Relaxed crystal structures

Cu(H2PO2)2 (P21/c), relaxed in r2SCAN+rVV10:
{"group": "P2_1/c", "cell": {"a": 7.049, "b": 5.26, "c": 6.147, "beta": 98.06}, "sites": [["Cu", "2a", 0, 0, 0], ["H", "4e", 0.3037, 0.083, 0.4605], ["H", "4e", 0.4357, 0.5196, 0.2988], ["P", "4e", 0.2655, 0.5442, 0.1506], ["O", "4e", 0.1023, 0.1024, 0.7317], ["O", "4e", 0.238, 0.6736, 0.6033]]}

KFeH4P4O14 (P-1), relaxed in r2SCAN+rVV10:
{"group": "P-1", "cell": {"a": 4.952, "b": 7.37, "c": 7.704, "alpha": 82.76, "beta": 83.59, "gamma": 75.24}, "sites": [["K", "1a", 0, 0, 0], ["Fe", "1c", 0, 0.5, 0], ["H", "2i", 0.1147, 0.7899, 0.4202], ["H", "2i", 0.3099, -0.0077, 0.6151], ["P", "2i", 0.3192, 0.2333, 0.3201], ["P", "2i", 0.4187, 0.6112, 0.2368], ["O", "2i", 0.1754, 0.2662, 0.1521], ["O", "2i", 0.1712, 0.1569, 0.4823], ["O", "2i", 0.2595, 0.6355, 0.0749], ["O", "2i", 0.2714, 0.4089, 0.7998], ["O", "2i", 0.3011, 0.7802, 0.3469], ["O", "2i", 0.359, 0.433, 0.3613], ["O", "2i", 0.3803, 0.8943, 0.7149]]}

CoHPO3·H2O (Pca21), relaxed in r2SCAN+rVV10:
{"group": "Pca2_1", "cell": {"a": 8.951, "b": 7.772, "c": 10.058}, "sites": [["Co", "4a", 0.0935, 0.1236, 0], ["Co", "4a", 0.0922, 0.1297, 0.357], ["H", "4a", 0.0125, 0.7319, 0.1788], ["H", "4a", 0.0441, 0.584, 0.5166], ["H", "4a", 0.0642, 0.3979, 0.2111], ["H", "4a", 0.1311, 0.4662, 0.0062], ["H", "4a", 0.1371, 0.4551, 0.3498], ["H", "4a", 0.2197, 0.7415, 0.7593], ["P", "4a", 0.0927, 0.1353, 0.6778], ["P", "4a", 0.2466, 0.7654, 0.8955], ["O", "4a", 0.0065, 0.9622, 0.6762], ["O", "4a", 0.0573, 0.3847, 0.0458], ["O", "4a", 0.0597, 0.383, 0.3086], ["O", "4a", 0.1105, 0.874, 0.4047], ["O", "4a", 0.112, 0.8638, 0.9522], ["O", "4a", 0.1866, 0.1552, 0.8044], ["O", "4a", 0.1875, 0.1628, 0.5527], ["O", "4a", 0.2302, 0.5899, 0.4592]]}

Co2(HPO2S)(HPO3)·2H2O (Pca21), relaxed in r2SCAN+rVV10:
{"group": "Pca2_1", "cell": {"a": 9.124, "b": 8.863, "c": 10.013}, "sites": [["Co", "4a", 0.0948, 0.1038, 0], ["Co", "4a", 0.0955, 0.1116, 0.359], ["H", "4a", 0.0075, 0.7642, 0.1789], ["H", "4a", 0.0319, 0.6397, 0.5335], ["H", "4a", 0.0775, 0.3517, 0.2184], ["H", "4a", 0.134, 0.4022, 0.0092], ["H", "4a", 0.1262, 0.4134, 0.3598], ["H", "4a", 0.2172, 0.7604, 0.7634], ["P", "4a", 0.0927, 0.1165, 0.6788], ["P", "4a", 0.2426, 0.7909, 0.8991], ["O", "4a", 0.004, 0.967, 0.6785], ["O", "4a", 0.0712, 0.3254, 0.0509], ["O", "4a", 0.0653, 0.3382, 0.3152], ["O", "4a", 0.1148, 0.8834, 0.406], ["O", "4a", 0.109, 0.8813, 0.95], ["O", "4a", 0.1863, 0.1328, 0.8055], ["O", "4a", 0.1865, 0.1358, 0.553], ["S", "4a", 0.2366, 0.5957, 0.499]]}

Co(H2PO2)Cl·H2O (Pbca), relaxed in r2SCAN+rVV10:
{"group": "Pbca", "cell": {"a": 7.369, "b": 12.825, "c": 9.367}, "sites": [["Co", "8c", 0.1162, -0.0006, 0.1451], ["H", "8c", 0.0711, 0.588, 0.0775], ["H", "8c", 0.1362, 0.7155, 0.2835], ["H", "8c", 0.2004, 0.59, 0.9403], ["H", "8c", 0.2013, 0.2267, 0.4855], ["P", "8c", 0.2262, 0.656, 0.3869], ["O", "8c", 0.0829, 0.5893, 0.4626], ["O", "8c", 0.1177, 0.0955, 0.32], ["O", "8c", 0.1975, 0.5934, 0.0439], ["Cl", "8c", 0.1232, 0.1033, 0.7355]]}

Co(H2PO2)Cl·H2O (Pbca), relaxed in r2SCAN:
{"group": "Pbca", "cell": {"a": 7.428, "b": 13.197, "c": 9.433}, "sites": [["Co", "8c", 0.1137, 0.0004, 0.1467], ["H", "8c", 0.0775, 0.5881, 0.0776], ["H", "8c", 0.1399, 0.7092, 0.2867], ["H", "8c", 0.2107, 0.5924, 0.9445], ["H", "8c", 0.2016, 0.2197, 0.4878], ["P", "8c", 0.2286, 0.6509, 0.3891], ["O", "8c", 0.0861, 0.5856, 0.4629], ["O", "8c", 0.1152, 0.0935, 0.3225], ["O", "8c", 0.2038, 0.5942, 0.0473], ["Cl", "8c", 0.1274, 0.0994, 0.7376]]}

LiVP4O12·6H2O (C2/c), relaxed in r2SCAN+rVV10:
{"group": "C2/c", "cell": {"a": 8.482, "b": 11.789, "c": 13.62, "beta": 98.26}, "sites": [["Li", "4e", 0, 0.0333, 0.25], ["V", "4e", 0, 0.6486, 0.25], ["H", "8f", 0.0378, 0.1886, 0.3741], ["H", "8f", 0.0408, 0.2144, 0.9079], ["H", "8f", 0.0705, 0.1115, 0.0677], ["H", "8f", 0.1457, 0.2425, 0.6146], ["H", "8f", 0.1986, 0.184, 0.1752], ["H", "8f", 0.2471, 0.2777, 0.2555], ["P", "8f", 0.0963, 0.4188, 0.4028], ["P", "8f", 0.2425, 0.4581, 0.081], ["O", "8f", 0.0399, 0.2707, 0.6225], ["O", "8f", 0.0403, 0.1267, 0.1342], ["O", "8f", 0.0747, 0.3914, 0.0674], ["O", "8f", 0.0913, 0.473, 0.8457], ["O", "8f", 0.1427, 0.1148, 0.9635], ["O", "8f", 0.1545, 0.3128, 0.3597], ["O", "8f", 0.2083, 0.2687, 0.7934], ["O", "8f", 0.2036, 0.4339, 0.5082], ["O", "8f", 0.2178, -0.0006, 0.3158]]}

LiVP4O12·6H2O (P-1), relaxed in r2SCAN+rVV10:
{"group": "P-1", "cell": {"a": 6.975, "b": 10.493, "c": 6.898, "alpha": 123.14, "beta": 97, "gamma": 107.76}, "sites": [["Li", "1d", 0.5, 0, 0], ["V", "1c", 0, 0.5, 0], ["P", "2i", 0.2393, 0.1833, 0.3003], ["P", "2i", 0.9262, 0.1788, 0.9745], ["O", "2i", 0.0599, 0.2339, 0.2356], ["O", "2i", 0.9206, -0.0001, 0.7725], ["O", "2i", 0.3653, 0.1549, 0.1356], ["O", "2i", 0.3517, 0.3056, 0.5752], ["O", "2i", 1.0516, 0.3024, 0.9372], ["O", "2i", 0.7061, 0.1608, 0.9755], ["O", "2i", 0.6817, 0.0211, 0.4004], ["O", "2i", 0.2418, 0.66, 0.327], ["O", "2i", 0.7876, 0.4777, 0.1612], ["H", "2i", 0.3836, 0.6582, 0.3464], ["H", "2i", 0.2672, 0.7811, 0.4388], ["H", "2i", 0.7309, 0.5611, 0.2575], ["H", "2i", 0.7125, 0.3695, 0.1302], ["H", "2i", 0.5351, -0.0611, 0.2795], ["H", "2i", 0.7759, -0.0191, 0.3173]]}

KGaH4P4O14 (P-1), relaxed in r2SCAN+rVV10:
{"group": "P-1", "cell": {"a": 4.875, "b": 7.397, "c": 7.676, "alpha": 82.63, "beta": 84.06, "gamma": 74.94}, "sites": [["K", "1a", 0, 0, 0], ["Ga", "1c", 0, 0.5, 0], ["H", "2i", 0.1193, 0.7871, 0.4187], ["H", "2i", 0.3064, -0.007, 0.6131], ["P", "2i", 0.3187, 0.2346, 0.3176], ["P", "2i", 0.4215, 0.6092, 0.2332], ["O", "2i", 0.1763, 0.2683, 0.1468], ["O", "2i", 0.1661, 0.159, 0.4786], ["O", "2i", 0.2591, 0.6343, 0.0703], ["O", "2i", 0.2634, 0.4119, 0.802], ["O", "2i", 0.3045, 0.7787, 0.3421], ["O", "2i", 0.3606, 0.4327, 0.3594], ["O", "2i", 0.3768, 0.8953, 0.7141]]}
